Relaxed surfaces of ZrGe (Pnma)

Miller indices refer to the conventional cell with roughly a = 7.1 Å, b = 3.9 Å, c = 5.4 Å. A slab's termination, or an adsorbate's site, needn't be the most stable one. Unless it was free, the lattice is the bulk crystal's, which may come from another functional.

A (210) slab with F added as an adsorbate (1 F, 32 Ge and 32 Zr atoms), relaxed in RPBE with the first 32 atoms held:
65
Lattice="-10.9197 0 0 -5.4598 -10.6843 0 0 0 23.7886" pbc="T T F"
Ge -11.769 -5.831 6.12
Ge -6.31 -5.831 6.12
Ge -7.34 -0.489 6.12
Ge -1.88 -0.489 6.12
Zr -12.935 -8.456 6.582
Zr -7.475 -8.456 6.582
Zr -11.634 -3.114 6.582
Zr -6.174 -3.114 6.582
Ge -10.128 -7.796 6.733
Ge -4.669 -7.796 6.733
Ge -8.981 -2.454 6.733
Ge -3.521 -2.454 6.733
Zr -15.664 -10.603 7.036
Zr -10.204 -10.603 7.036
Zr -8.905 -5.261 7.036
Zr -3.445 -5.261 7.036
Ge -11.686 -8.809 8.958
Ge -6.226 -8.809 8.958
Zr -11.643 -6.019 9.007
Zr -6.184 -6.019 9.007
Ge -7.424 -3.467 8.958
Ge -1.964 -3.467 8.958
Zr -7.466 -0.677 9.007
Zr -2.006 -0.677 9.007
Zr -14.358 -8.183 9.536
Zr -8.899 -8.183 9.536
Zr -10.211 -2.841 9.536
Zr -4.751 -2.841 9.536
Ge -9.066 -5.404 9.763
Ge -3.606 -5.404 9.763
Ge -10.043 -0.062 9.763
Ge -4.584 -0.062 9.763
Ge -12.78 -6.381 11.524
Ge -7.314 -6.384 11.521
Ge -6.316 -1.052 11.527
Ge -0.878 -1.041 11.528
Zr -11.631 -8.946 11.746
Zr -6.168 -8.944 11.743
Zr -2.022 -3.605 11.734
Zr -7.463 -3.603 11.765
Ge -14.415 -8.327 12.32
Ge -8.96 -8.316 12.32
Zr -10.203 -5.762 12.276
Zr -4.732 -5.763 12.275
Ge -10.143 -2.972 12.331
Zr -8.901 -0.43 12.278
Zr -3.449 -0.423 12.276
Ge -4.66 -2.984 12.415
Zr -12.948 -6.533 14.245
Zr -7.478 -6.517 14.241
Zr -6.172 -1.17 14.26
Zr -0.697 -1.161 14.252
Ge -7.406 -9.32 14.538
Ge -11.698 -3.995 14.479
Ge -6.239 -3.986 14.545
Ge -12.861 -9.332 14.556
Zr -10.211 -8.661 14.697
Zr -4.751 -8.693 14.689
Zr -8.895 -3.33 14.711
Ge -4.653 -6.009 15.136
Zr -3.423 -3.353 15.088
Ge -3.581 -0.548 15.147
Ge -10.078 -5.948 15.163
Ge -9.028 -0.615 15.169
F -3.292 -3.385 17.021

A (210) slab with F added as an adsorbate (1 F, 32 Ge and 32 Zr atoms), relaxed in RPBE with the first 32 atoms held:
65
Lattice="-10.9197 0 0 -5.4598 -10.6843 0 0 0 23.7886" pbc="T T F"
Ge -11.769 -5.831 6.12
Ge -6.31 -5.831 6.12
Ge -7.34 -0.489 6.12
Ge -1.88 -0.489 6.12
Zr -12.935 -8.456 6.582
Zr -7.475 -8.456 6.582
Zr -11.634 -3.114 6.582
Zr -6.174 -3.114 6.582
Ge -10.128 -7.796 6.733
Ge -4.669 -7.796 6.733
Ge -8.981 -2.454 6.733
Ge -3.521 -2.454 6.733
Zr -15.664 -10.603 7.036
Zr -10.204 -10.603 7.036
Zr -8.905 -5.261 7.036
Zr -3.445 -5.261 7.036
Ge -11.686 -8.809 8.958
Ge -6.226 -8.809 8.958
Zr -11.643 -6.019 9.007
Zr -6.184 -6.019 9.007
Ge -7.424 -3.467 8.958
Ge -1.964 -3.467 8.958
Zr -7.466 -0.677 9.007
Zr -2.006 -0.677 9.007
Zr -14.358 -8.183 9.536
Zr -8.899 -8.183 9.536
Zr -10.211 -2.841 9.536
Zr -4.751 -2.841 9.536
Ge -9.066 -5.404 9.763
Ge -3.606 -5.404 9.763
Ge -10.043 -0.062 9.763
Ge -4.584 -0.062 9.763
Ge -12.782 -6.393 11.511
Ge -6.34 -1.053 11.523
Ge -0.869 -1.039 11.511
Ge -7.331 -6.387 11.579
Zr -2.01 -3.604 11.742
Zr -11.648 -8.957 11.757
Zr -6.155 -8.931 11.752
Zr -7.469 -3.621 11.771
Ge -8.973 -8.328 12.306
Zr -10.198 -5.775 12.279
Zr -4.739 -5.775 12.277
Ge -10.141 -2.989 12.327
Ge -4.69 -2.988 12.313
Zr -8.919 -0.428 12.282
Zr -3.47 -0.44 12.256
Ge -14.428 -8.319 12.391
Zr -12.862 -6.547 14.232
Zr -6.189 -1.186 14.25
Zr -0.711 -1.208 14.227
Ge -7.506 -9.46 14.318
Zr -7.401 -6.605 14.388
Ge -11.669 -4.008 14.536
Ge -12.883 -9.338 14.569
Ge -6.222 -3.991 14.607
Zr -10.215 -8.69 14.698
Zr -8.883 -3.331 14.708
Zr -3.39 -3.274 14.668
Zr -4.846 -8.593 14.84
Ge -4.417 -5.787 15.066
Ge -10.004 -5.969 15.173
Ge -9.061 -0.59 15.175
Ge -3.621 -0.612 15.178
F -6.31 -7.702 16.141

A (210) slab (32 Ge and 32 Zr atoms), relaxed in RPBE with the first 32 atoms held:
64
Lattice="-10.9197 0 0 -5.4598 -10.6843 0 0 0 23.7886" pbc="T T F"
Ge -11.769 -5.831 6.12
Ge -6.31 -5.831 6.12
Ge -7.34 -0.489 6.12
Ge -1.88 -0.489 6.12
Zr -12.935 -8.456 6.582
Zr -7.475 -8.456 6.582
Zr -11.634 -3.114 6.582
Zr -6.174 -3.114 6.582
Ge -10.128 -7.796 6.733
Ge -4.669 -7.796 6.733
Ge -8.981 -2.454 6.733
Ge -3.521 -2.454 6.733
Zr -15.664 -10.603 7.036
Zr -10.204 -10.603 7.036
Zr -8.905 -5.261 7.036
Zr -3.445 -5.261 7.036
Ge -11.686 -8.809 8.958
Ge -6.226 -8.809 8.958
Zr -11.643 -6.019 9.007
Zr -6.184 -6.019 9.007
Ge -7.424 -3.467 8.958
Ge -1.964 -3.467 8.958
Zr -7.466 -0.677 9.007
Zr -2.006 -0.677 9.007
Zr -14.358 -8.183 9.536
Zr -8.899 -8.183 9.536
Zr -10.211 -2.841 9.536
Zr -4.751 -2.841 9.536
Ge -9.066 -5.404 9.763
Ge -3.606 -5.404 9.763
Ge -10.043 -0.062 9.763
Ge -4.584 -0.062 9.763
Ge -12.773 -6.386 11.524
Ge -7.312 -6.386 11.524
Ge -6.335 -1.043 11.525
Ge -0.874 -1.043 11.524
Zr -11.626 -8.949 11.752
Zr -6.166 -8.949 11.752
Zr -7.478 -3.606 11.752
Zr -2.02 -3.607 11.752
Ge -14.413 -8.323 12.33
Ge -8.953 -8.323 12.33
Zr -10.195 -5.771 12.282
Zr -4.735 -5.771 12.282
Ge -10.151 -2.98 12.33
Ge -4.691 -2.98 12.331
Zr -8.911 -0.429 12.281
Zr -3.451 -0.428 12.281
Zr -12.93 -6.532 14.251
Zr -7.471 -6.531 14.251
Zr -6.171 -1.189 14.251
Zr -0.712 -1.188 14.25
Ge -12.854 -9.339 14.556
Ge -7.394 -9.338 14.557
Ge -11.71 -3.996 14.551
Ge -6.248 -3.996 14.554
Zr -10.201 -8.676 14.706
Zr -4.741 -8.676 14.706
Zr -8.902 -3.335 14.706
Zr -3.442 -3.335 14.706
Ge -10.065 -5.96 15.168
Ge -4.605 -5.959 15.168
Ge -9.037 -0.618 15.169
Ge -3.578 -0.617 15.167
